Relaxed crystal structures

PbEuSe2 (P4/mmm), relaxed in r2SCAN:
{"group": "P4/mmm", "cell": {"a": 4.362, "c": 6.17}, "sites": [["Pb", "1a", 0, 0, 0], ["Eu", "1d", 0.5, 0.5, 0.5], ["Se", "1b", 0, 0, 0.5], ["Se", "1c", 0.5, 0.5, 0]]}

TiNbSe2 (P-3m1), relaxed in r2SCAN:
{"group": "P-3m1", "cell": {"a": 3.422, "c": 6.873}, "sites": [["Ti", "1a", 0, 0, 0], ["Nb", "1b", 0, 0, 0.5], ["Se", "2d", "1/3", "2/3", 0.242]]}

TiVSe2 (P-3m1), relaxed in r2SCAN:
{"group": "P-3m1", "cell": {"a": 3.705, "c": 6.243}, "sites": [["Ti", "1a", 0, 0, 0], ["V", "1b", 0, 0, 0.5], ["Se", "2d", "1/3", "2/3", 0.2558]]}

ScTiSe2 (P-3m1), relaxed in r2SCAN:
{"group": "P-3m1", "cell": {"a": 3.744, "c": 6.516}, "sites": [["Ti", "1a", 0, 0, 0], ["Sc", "1b", 0, 0, 0.5], ["Se", "2d", "1/3", "2/3", 0.2452]]}

ZrTiSe2 (P21/m), relaxed in r2SCAN:
{"group": "P2_1/m", "cell": {"a": 6.799, "b": 3.547, "c": 6.373, "beta": 89.43}, "sites": [["Ti", "2e", 0.0049, 0.25, 0.1965], ["Zr", "2e", 0.505, 0.25, 0.2952], ["Se", "2e", 0.207, 0.25, 0.583], ["Se", "2e", 0.7338, 0.25, 0.9202]]}

ZrTiSe2 (P-6m2), relaxed in r2SCAN:
{"group": "P-6m2", "cell": {"a": 3.505, "c": 7.014}, "sites": [["Ti", "1a", 0, 0, 0], ["Zr", "1b", 0, 0, 0.5], ["Se", "2h", "1/3", "2/3", 0.2363]]}

ZrVSe2 (P-3m1), relaxed in r2SCAN:
{"group": "P-3m1", "cell": {"a": 3.644, "c": 6.676}, "sites": [["Zr", "1a", 0, 0, 0], ["V", "1b", 0, 0, 0.5], ["Se", "2d", "1/3", "2/3", 0.2677]]}

ZrVSe2 (P21/m), relaxed in r2SCAN:
{"group": "P2_1/m", "cell": {"a": 6.53, "b": 3.717, "c": 6.396, "beta": 90.01}, "sites": [["V", "2e", 0.0107, 0.25, 0.2207], ["Zr", "2e", 0.5064, 0.25, 0.2989], ["Se", "2e", 0.2043, 0.25, 0.5872], ["Se", "2e", 0.7413, 0.25, 0.9197]]}
